Relaxed crystal structures

Lu2CoBe2B6 (Cmmm), relaxed in r2SCAN:
{"group": "Cmmm", "cell": {"a": 7.431, "b": 8.645, "c": 3.267}, "sites": [["Lu", "4i", 0, 0.2195, 0], ["Co", "2c", 0.5, 0, 0.5], ["Be", "4g", 0.2861, 0, 0], ["B", "4h", 0.1195, 0, 0.5], ["B", "8q", 0.2328, 0.3468, 0.5]]}

Lu3BeB5 (P-62m), relaxed in r2SCAN:
{"group": "P-62m", "cell": {"a": 5.744, "c": 3.693}, "sites": [["Lu", "3f", 0.6613, 0, 0], ["Be", "1b", 0, 0, 0.5], ["B", "2d", "1/3", "2/3", 0.5], ["B", "3g", 0.3505, 0, 0.5]]}

LuY2BeB5 (Amm2), relaxed in r2SCAN:
{"group": "Amm2", "cell": {"a": 3.805, "b": 10.1, "c": 5.841}, "sites": [["Lu", "2a", 0, 0, 0.661], ["Y", "4d", 0, 0.3305, 0.67], ["Be", "2b", 0.5, 0, -0.0041], ["B", "4e", 0.5, 0.3355, 0.0034], ["B", "2b", 0.5, 0, 0.3575], ["B", "4e", 0.5, 0.1737, 0.823]]}

CaLuBe2B2 (P-6m2), relaxed in r2SCAN:
{"group": "P-6m2", "cell": {"a": 3.484, "c": 7.954}, "sites": [["Lu", "1a", 0, 0, 0], ["Ca", "1b", 0, 0, 0.5], ["Be", "2h", "1/3", "2/3", 0.2379], ["B", "2i", "2/3", "1/3", 0.2291]]}

LuZr2Be3B3 (P-6m2), relaxed in r2SCAN:
{"group": "P-6m2", "cell": {"a": 3.438, "c": 10.702}, "sites": [["Lu", "1a", 0, 0, 0], ["Zr", "2g", 0, 0, 0.3358], ["Be", "2h", "1/3", "2/3", 0.1764], ["Be", "1d", "1/3", "2/3", 0.5], ["B", "2i", "2/3", "1/3", 0.1778], ["B", "1f", "2/3", "1/3", 0.5]]}
